Relaxed structures: Pm-3m MgPd(111) on Pmn21 Cu2CdSiSe4(010)

6 cells of MgPd(111) on 2 of Cu2CdSiSe4(010), with [1-21] along [100]; the film is strained by +3.8% and −1.6% in the plane and −0.4% along its normal. The learned potential PET-MAD placed the film on the substrate, for up to three pairs of terminations. DFT then relaxed up to 6 Å on each side of the interface, with the rest of the substrate held and the rest of the film rigid, and the same atoms of each slab alone.

The interface (16 Cd, 32 Cu, 42 Mg, 42 Pd, 64 Se and 16 Si atoms), relaxed in r2SCAN+rVV10:
212
Lattice="0 7.9889 0 -13.1128 0 0 0 0 51.2" pbc="T T F"
Se -7.396 2.194 6.646
Se -0.84 2.194 6.646
Se -7.393 5.81 6.651
Se -0.837 5.81 6.651
Cu -9.556 2.037 7.484
Cu -3 2.037 7.484
Se -10.867 3.993 7.475
Se -4.311 3.993 7.475
Cu -9.558 5.947 7.49
Cu -3.002 5.947 7.49
Si -6.614 4 7.802
Si -0.057 4 7.802
Cd -6.699 0.011 7.987
Cd -0.143 0.011 7.987
Se -10.552 -0.001 8.085
Se -3.996 -0.001 8.085
Cd -9.869 3.994 9.981
Se -7.203 3.996 10.037
Cd -3.313 3.994 9.981
Se -0.646 3.996 10.037
Si -9.88 0.001 10.269
Si -3.323 0.001 10.269
Se -7.596 0 10.47
Se -1.04 0 10.47
Cu -6.556 2.005 11.22
Cu 0 2.005 11.22
Cu -6.556 5.984 11.22
Cu 0 5.984 11.22
Se -10.726 1.82 11.349
Se -4.169 1.82 11.349
Se -10.726 6.169 11.349
Se -4.169 6.169 11.349
Se -7.448 2.175 13.473
Se -0.891 2.175 13.473
Se -7.448 5.814 13.473
Se -0.891 5.814 13.473
Cu -9.835 1.989 13.602
Cu -3.278 1.989 13.602
Cu -9.835 6 13.602
Cu -3.278 6 13.602
Se -10.873 3.994 14.395
Se -4.316 3.994 14.395
Si -6.609 3.994 14.595
Si -0.053 3.994 14.595
Se -10.487 0 14.788
Cd -6.58 0 14.766
Se -3.93 0 14.788
Cd -0.023 0 14.766
Cd -9.858 3.994 16.832
Se -7.209 3.994 16.81
Cd -3.301 3.994 16.832
Se -0.652 3.994 16.81
Si -9.887 0 17.003
Si -3.331 0 17.003
Se -7.594 0 17.203
Se -1.038 0 17.203
Cu -6.556 2.005 17.995
Cu 0 2.005 17.995
Cu -6.556 5.984 17.995
Cu 0 5.984 17.995
Se -10.726 1.82 18.124
Se -4.169 1.82 18.124
Se -10.726 6.169 18.124
Se -4.169 6.169 18.124
Se -7.448 2.175 20.248
Se -0.891 2.175 20.248
Se -7.448 5.814 20.248
Se -0.891 5.814 20.248
Cu -9.835 1.989 20.377
Cu -3.278 1.989 20.377
Cu -9.835 6 20.377
Cu -3.278 6 20.377
Se -10.873 3.994 21.169
Se -4.316 3.994 21.169
Si -6.609 3.994 21.369
Si -0.053 3.994 21.369
Cd -6.58 0 21.54
Cd -0.023 0 21.54
Se -10.487 0 21.562
Se -3.93 0 21.562
Cd -9.858 3.994 23.606
Se -7.209 3.994 23.584
Cd -3.301 3.994 23.606
Se -0.652 3.994 23.584
Si -9.887 0 23.777
Si -3.331 0 23.777
Se -7.594 0 23.977
Se -1.038 0 23.977
Cu -6.556 2.005 24.77
Cu 0 2.005 24.77
Cu -6.556 5.984 24.77
Cu 0 5.984 24.77
Se -10.726 1.82 24.898
Se -4.169 1.82 24.898
Se -10.726 6.169 24.898
Se -4.169 6.169 24.898
Se -7.448 2.175 27.023
Se -0.891 2.175 27.023
Se -7.448 5.814 27.023
Se -0.891 5.814 27.023
Cu -3.277 1.938 27.142
Cu -9.81 2.107 27.108
Cu -3.246 5.914 27.095
Cu -9.839 6.04 27.149
Se -10.887 4.038 27.95
Se -4.291 3.962 27.913
Se -10.475 0.113 28.191
Si -6.591 3.995 28.152
Si -0.082 3.998 28.206
Se -3.936 7.885 28.195
Cd -0.013 0.003 28.297
Cd -6.586 7.981 28.322
Cd -9.733 3.688 30.315
Si -9.992 0.014 30.428
Se -7.167 4.078 30.36
Cd -3.356 4.175 30.401
Si -3.421 7.957 30.432
Se -0.74 3.976 30.451
Se -7.721 0.015 30.764
Se -1.154 0.045 30.763
Se -4.667 1.837 30.909
Se -11.071 6.044 30.951
Se -10.944 1.698 31.729
Se -4.43 6.29 31.686
Cu -6.844 1.975 32.134
Cu -0.208 5.874 32.13
Cu -2.267 1.864 32.213
Cu -8.955 5.76 32.263
Pd -6.76 7.066 33.007
Pd -4.45 3.136 33.073
Pd -9.048 3.158 33.051
Pd -0.198 3.291 33.066
Pd -2.368 7.132 33.099
Pd -11.118 7.321 33.169
Mg -6.795 4.492 33.682
Mg -8.832 0.587 33.788
Mg -4.564 0.617 33.787
Mg -0.24 0.65 33.763
Mg -2.318 4.582 33.802
Mg -11.122 4.7 33.805
Pd -11.134 1.945 34.73
Pd -6.72 1.97 34.749
Pd -4.585 5.916 34.684
Pd -2.358 1.973 34.792
Pd -8.891 5.963 34.798
Pd -0.185 6.025 34.762
Mg -8.922 3.365 35.638
Mg -6.707 7.373 35.631
Mg -4.545 3.389 35.666
Mg -0.155 3.396 35.65
Mg -11.084 7.377 35.719
Mg -2.383 7.375 35.668
Pd -8.891 0.763 36.536
Pd -4.54 0.785 36.543
Pd -0.175 0.764 36.541
Pd -6.726 4.768 36.531
Pd -11.08 4.758 36.559
Pd -2.352 4.772 36.555
Mg -11.094 2.155 37.416
Mg -6.724 2.172 37.439
Mg -4.546 6.163 37.408
Mg -0.164 6.161 37.448
Mg -2.349 2.174 37.455
Mg -8.898 6.166 37.459
Pd -8.908 3.582 38.355
Pd -4.537 3.582 38.355
Pd -0.166 3.582 38.355
Pd -11.093 7.577 38.355
Pd -6.722 7.577 38.355
Pd -2.351 7.577 38.355
Mg -8.908 0.919 39.259
Mg -4.537 0.919 39.259
Mg -0.166 0.919 39.259
Mg -11.093 4.914 39.259
Mg -6.722 4.914 39.259
Mg -2.351 4.914 39.259
Pd -11.091 2.284 40.149
Pd -6.721 2.284 40.149
Pd -2.35 2.284 40.149
Pd -8.906 6.279 40.149
Pd -4.535 6.279 40.149
Pd -0.164 6.279 40.149
Mg -8.905 3.639 41.015
Mg -4.534 3.639 41.015
Mg -0.163 3.639 41.015
Mg -11.091 7.633 41.015
Mg -6.72 7.633 41.015
Mg -2.349 7.633 41.015
Pd -8.904 1.008 41.943
Pd -4.533 1.008 41.943
Pd -0.163 1.008 41.943
Pd -11.09 5.003 41.943
Pd -6.719 5.003 41.943
Pd -2.348 5.003 41.943
Mg -11.09 2.353 42.892
Mg -6.719 2.353 42.892
Mg -2.348 2.353 42.892
Mg -8.905 6.348 42.892
Mg -4.534 6.348 42.892
Mg -0.163 6.348 42.892
Pd -8.905 3.713 43.62
Pd -4.535 3.713 43.62
Pd -0.164 3.713 43.62
Pd -11.091 7.708 43.62
Pd -6.72 7.708 43.62
Pd -2.349 7.708 43.62
Mg -8.904 1.048 44.644
Mg -4.533 1.048 44.644
Mg -0.162 1.048 44.644
Mg -11.09 5.043 44.644
Mg -6.719 5.043 44.644
Mg -2.348 5.043 44.644

The strained slab of Pm-3m MgPd(111) alone (42 Mg and 42 Pd atoms), relaxed in r2SCAN+rVV10:
84
Lattice="0 7.9889 0 -13.1128 0 0 0 0 25.6" pbc="T T F"
Pd -8.884 3.182 7.069
Pd -4.513 3.179 7.069
Pd -0.143 3.181 7.069
Pd -11.07 7.175 7.069
Pd -6.7 7.175 7.069
Pd -2.327 7.175 7.069
Mg -8.885 0.599 7.625
Mg -4.514 0.596 7.625
Mg -0.142 0.598 7.625
Mg -11.07 4.593 7.625
Mg -6.698 4.592 7.625
Mg -2.329 4.592 7.625
Pd -11.07 1.957 8.583
Pd -6.699 1.956 8.583
Pd -2.328 1.956 8.583
Pd -8.884 5.951 8.583
Pd -4.513 5.951 8.584
Pd -0.143 5.951 8.583
Mg -8.884 3.365 9.547
Mg -4.513 3.365 9.547
Mg -0.143 3.365 9.547
Mg -11.07 7.36 9.547
Mg -6.699 7.36 9.547
Mg -2.328 7.36 9.547
Pd -8.884 0.742 10.432
Pd -4.514 0.742 10.432
Pd -0.142 0.742 10.432
Pd -11.07 4.736 10.432
Pd -6.699 4.737 10.432
Pd -2.328 4.737 10.432
Mg -11.07 2.118 11.284
Mg -6.699 2.118 11.284
Mg -2.328 2.118 11.284
Mg -8.885 6.112 11.284
Mg -4.514 6.113 11.284
Mg -0.143 6.112 11.284
Pd -8.885 3.513 12.227
Pd -4.514 3.513 12.227
Pd -0.143 3.513 12.227
Pd -11.07 7.508 12.227
Pd -6.699 7.508 12.227
Pd -2.328 7.508 12.227
Mg -8.885 0.851 13.131
Mg -4.514 0.851 13.131
Mg -0.143 0.851 13.131
Mg -11.07 4.845 13.131
Mg -6.699 4.845 13.131
Mg -2.328 4.845 13.131
Pd -11.069 2.216 14.021
Pd -6.698 2.216 14.021
Pd -2.327 2.216 14.021
Pd -8.883 6.21 14.021
Pd -4.512 6.21 14.021
Pd -0.141 6.21 14.021
Mg -8.882 3.57 14.887
Mg -4.511 3.57 14.887
Mg -0.14 3.57 14.887
Mg -11.068 7.564 14.887
Mg -6.697 7.564 14.887
Mg -2.326 7.564 14.887
Pd -8.882 0.94 15.815
Pd -4.511 0.94 15.815
Pd -0.14 0.94 15.815
Pd -11.067 4.934 15.815
Pd -6.696 4.934 15.815
Pd -2.325 4.934 15.815
Mg -11.067 2.285 16.764
Mg -6.696 2.285 16.764
Mg -2.325 2.285 16.764
Mg -8.882 6.279 16.764
Mg -4.511 6.279 16.764
Mg -0.14 6.279 16.764
Pd -8.883 3.644 17.491
Pd -4.512 3.644 17.491
Pd -0.141 3.644 17.491
Pd -11.068 7.639 17.491
Pd -6.697 7.639 17.491
Pd -2.326 7.639 17.491
Mg -8.881 0.979 18.515
Mg -4.51 0.979 18.515
Mg -0.139 0.979 18.515
Mg -11.067 4.974 18.515
Mg -6.696 4.974 18.515
Mg -2.325 4.974 18.515

The interface (16 Cd, 32 Cu, 42 Mg, 42 Pd, 64 Se and 16 Si atoms), relaxed in r2SCAN+rVV10:
212
Lattice="0 7.9889 0 -13.1128 0 0 0 0 51.84" pbc="T T F"
Se -7.396 2.194 6.808
Se -0.84 2.194 6.808
Se -7.393 5.81 6.813
Se -0.837 5.81 6.813
Cu -9.556 2.037 7.646
Cu -3 2.037 7.646
Se -10.867 3.993 7.637
Se -4.311 3.993 7.637
Cu -9.558 5.947 7.652
Cu -3.002 5.947 7.652
Si -6.614 4 7.964
Si -0.057 4 7.964
Cd -6.699 0.011 8.149
Cd -0.143 0.011 8.149
Se -10.552 -0.001 8.247
Se -3.996 -0.001 8.247
Cd -9.869 3.994 10.143
Cd -3.313 3.994 10.143
Se -7.203 3.996 10.199
Se -0.646 3.996 10.199
Si -9.88 0.001 10.431
Si -3.323 0.001 10.431
Se -7.596 0 10.632
Se -1.04 0 10.632
Cu -6.556 2.005 11.382
Cu 0 2.005 11.382
Cu -6.556 5.984 11.382
Cu 0 5.984 11.382
Se -10.726 1.82 11.511
Se -4.169 1.82 11.511
Se -10.726 6.169 11.511
Se -4.169 6.169 11.511
Se -7.448 2.175 13.635
Se -0.891 2.175 13.635
Se -7.448 5.814 13.635
Se -0.891 5.814 13.635
Cu -9.835 1.989 13.764
Cu -3.278 1.989 13.764
Cu -9.835 6 13.764
Cu -3.278 6 13.764
Se -10.873 3.994 14.556
Se -4.316 3.994 14.556
Si -6.609 3.994 14.757
Si -0.053 3.994 14.757
Se -10.487 0 14.95
Cd -6.58 0 14.928
Se -3.93 0 14.95
Cd -0.023 0 14.928
Cd -9.858 3.994 16.994
Se -7.209 3.994 16.972
Cd -3.301 3.994 16.994
Se -0.652 3.994 16.972
Si -9.887 0 17.165
Si -3.331 0 17.165
Se -7.594 0 17.365
Se -1.038 0 17.365
Cu -6.556 2.005 18.157
Cu 0 2.005 18.157
Cu -6.556 5.984 18.157
Cu 0 5.984 18.157
Se -10.726 1.82 18.286
Se -4.169 1.82 18.286
Se -10.726 6.169 18.286
Se -4.169 6.169 18.286
Se -7.448 2.175 20.41
Se -0.891 2.175 20.41
Se -7.448 5.814 20.41
Se -0.891 5.814 20.41
Cu -9.835 1.989 20.539
Cu -3.278 1.989 20.539
Cu -9.835 6 20.539
Cu -3.278 6 20.539
Se -10.873 3.994 21.331
Se -4.316 3.994 21.331
Si -6.609 3.994 21.531
Si -0.053 3.994 21.531
Se -10.487 0 21.724
Cd -6.58 0 21.702
Se -3.93 0 21.724
Cd -0.023 0 21.702
Se -7.209 3.994 23.746
Se -0.652 3.994 23.746
Cd -9.858 3.994 23.768
Cd -3.301 3.994 23.768
Si -9.887 0 23.939
Si -3.331 0 23.939
Se -7.594 0 24.139
Se -1.038 0 24.139
Cu -6.556 2.005 24.931
Cu 0 2.005 24.931
Cu -6.556 5.984 24.931
Cu 0 5.984 24.931
Se -10.726 1.82 25.061
Se -4.169 1.82 25.061
Se -10.726 6.169 25.061
Se -4.169 6.169 25.061
Se -7.448 2.175 27.184
Se -0.891 2.175 27.184
Se -7.448 5.814 27.184
Se -0.891 5.814 27.184
Cu -3.271 1.916 27.306
Cu -9.81 2.015 27.286
Cu -3.257 5.9 27.28
Cu -9.822 6.027 27.293
Se -4.35 3.932 28.038
Se -10.889 4.01 27.994
Si -0.058 3.995 28.332
Se -10.502 0.038 28.387
Cd -6.542 0.01 28.441
Si -6.637 3.994 28.352
Se -3.9 7.88 28.417
Cd -0.04 0.006 28.494
Cd -9.864 3.729 30.391
Cd -3.25 4.185 30.402
Se -0.672 3.936 30.561
Se -7.264 3.978 30.593
Si -9.923 7.921 30.595
Si -3.357 7.98 30.639
Se -7.654 7.871 30.85
Se -1.09 0.048 30.943
Se -4.349 1.901 31.34
Se -10.939 6.021 31.307
Se -10.897 1.679 31.759
Se -4.316 6.223 31.822
Cu -6.845 2.018 32.033
Cu -0.285 6.01 32.042
Cu -0.361 3.828 33.156
Cu -7.018 7.775 33.17
Mg -0.407 1.093 33.421
Mg -7.005 5.034 33.427
Mg -2.48 5.371 33.642
Mg -9.072 1.405 33.663
Mg -4.749 1.36 33.778
Mg -11.261 5.37 33.759
Pd -4.907 6.636 34.476
Pd -6.929 2.63 34.6
Pd -11.449 2.663 34.57
Pd -2.386 2.682 34.602
Pd -0.358 6.63 34.629
Pd -8.954 6.661 34.658
Mg -11.25 0.015 35.421
Mg -2.57 0.01 35.429
Mg -9.135 3.997 35.425
Mg -4.689 4.011 35.391
Mg -6.891 0.103 35.623
Mg -0.34 4.096 35.607
Pd -0.35 1.323 36.258
Pd -6.896 5.322 36.252
Pd -9.143 1.416 36.368
Pd -4.665 1.436 36.395
Pd -11.221 5.429 36.406
Pd -2.584 5.412 36.361
Mg -11.302 2.785 37.246
Mg -4.745 6.776 37.22
Mg -6.905 2.808 37.273
Mg -2.504 2.793 37.262
Mg -9.061 6.791 37.286
Mg -0.353 6.805 37.277
Pd -11.273 0.19 38.178
Pd -6.9 0.197 38.233
Pd -2.545 0.187 38.174
Pd -9.09 4.18 38.168
Pd -4.712 4.174 38.166
Pd -0.347 4.195 38.216
Mg -9.089 1.598 39.08
Mg -4.718 1.598 39.08
Mg -0.347 1.598 39.08
Mg -11.274 5.593 39.08
Mg -6.903 5.593 39.08
Mg -2.532 5.593 39.08
Pd -11.274 2.93 39.984
Pd -6.903 2.93 39.984
Pd -2.532 2.93 39.984
Pd -9.089 6.924 39.984
Pd -4.718 6.924 39.984
Pd -0.347 6.924 39.984
Mg -11.274 0.309 40.895
Mg -6.903 0.309 40.895
Mg -2.532 0.309 40.895
Mg -9.088 4.304 40.895
Mg -4.717 4.304 40.895
Mg -0.346 4.304 40.895
Pd -9.087 1.671 41.752
Pd -4.716 1.671 41.752
Pd -0.345 1.671 41.752
Pd -11.273 5.666 41.752
Pd -6.902 5.666 41.752
Pd -2.531 5.666 41.752
Mg -11.274 3.034 42.629
Mg -6.903 3.034 42.629
Mg -2.532 3.034 42.629
Mg -9.088 7.028 42.629
Mg -4.717 7.028 42.629
Mg -0.346 7.028 42.629
Pd -11.273 0.413 43.624
Pd -6.902 0.413 43.624
Pd -2.531 0.413 43.624
Pd -9.087 4.408 43.624
Pd -4.716 4.408 43.624
Pd -0.345 4.408 43.624
Mg -9.087 1.764 44.51
Mg -4.716 1.764 44.51
Mg -0.345 1.764 44.51
Mg -11.272 5.758 44.51
Mg -6.901 5.758 44.51
Mg -2.53 5.758 44.51
Pd -11.273 3.161 45.121
Pd -6.902 3.161 45.121
Pd -2.531 3.161 45.121
Pd -9.087 7.155 45.121
Pd -4.716 7.155 45.121
Pd -0.345 7.155 45.121

The strained slab of Pm-3m MgPd(111) alone (42 Mg and 42 Pd atoms), relaxed in r2SCAN+rVV10:
84
Lattice="0 7.9889 0 -13.1128 0 0 0 0 25.6" pbc="T T F"
Mg -9.086 1.33 7.084
Mg -4.714 1.331 7.083
Mg -0.343 1.328 7.084
Mg -11.27 5.324 7.084
Mg -6.899 5.32 7.084
Mg -2.53 5.323 7.084
Pd -11.271 2.654 8.065
Pd -6.9 2.655 8.065
Pd -2.529 2.654 8.065
Pd -9.085 6.649 8.065
Pd -4.714 6.649 8.065
Pd -0.344 6.648 8.065
Mg -11.27 0.022 8.792
Mg -6.899 0.022 8.791
Mg -2.529 0.021 8.792
Mg -9.085 4.016 8.793
Mg -4.714 4.016 8.794
Mg -0.343 4.016 8.792
Pd -9.085 1.372 9.764
Pd -4.714 1.371 9.764
Pd -0.343 1.372 9.764
Pd -11.271 5.366 9.763
Pd -6.899 5.367 9.764
Pd -2.528 5.366 9.764
Mg -11.27 2.752 10.677
Mg -6.899 2.752 10.677
Mg -2.529 2.752 10.677
Mg -9.085 6.747 10.677
Mg -4.713 6.747 10.678
Mg -0.342 6.747 10.677
Pd -11.27 0.119 11.553
Pd -6.899 0.118 11.553
Pd -2.528 0.119 11.553
Pd -9.084 4.113 11.554
Pd -4.713 4.114 11.554
Pd -0.343 4.113 11.553
Mg -9.085 1.506 12.474
Mg -4.714 1.506 12.474
Mg -0.343 1.506 12.474
Mg -11.27 5.501 12.474
Mg -6.899 5.501 12.474
Mg -2.528 5.501 12.474
Pd -11.27 2.838 13.378
Pd -6.899 2.838 13.378
Pd -2.528 2.838 13.378
Pd -9.085 6.832 13.378
Pd -4.714 6.832 13.378
Pd -0.343 6.832 13.378
Mg -11.27 0.217 14.289
Mg -6.899 0.217 14.289
Mg -2.528 0.217 14.289
Mg -9.084 4.212 14.289
Mg -4.713 4.212 14.289
Mg -0.342 4.212 14.289
Pd -9.083 1.58 15.146
Pd -4.712 1.58 15.146
Pd -0.341 1.58 15.146
Pd -11.269 5.574 15.146
Pd -6.898 5.574 15.146
Pd -2.527 5.574 15.146
Mg -11.27 2.942 16.023
Mg -6.899 2.942 16.023
Mg -2.528 2.942 16.023
Mg -9.084 6.937 16.023
Mg -4.713 6.937 16.023
Mg -0.342 6.937 16.023
Pd -11.269 0.322 17.018
Pd -6.898 0.322 17.018
Pd -2.527 0.322 17.018
Pd -9.083 4.316 17.018
Pd -4.712 4.316 17.018
Pd -0.342 4.316 17.018
Mg -9.083 1.672 17.904
Mg -4.712 1.672 17.904
Mg -0.341 1.672 17.904
Mg -11.268 5.666 17.904
Mg -6.897 5.666 17.904
Mg -2.526 5.666 17.904
Pd -11.269 3.069 18.514
Pd -6.898 3.069 18.514
Pd -2.527 3.069 18.514
Pd -9.083 7.063 18.514
Pd -4.712 7.063 18.514
Pd -0.341 7.063 18.514
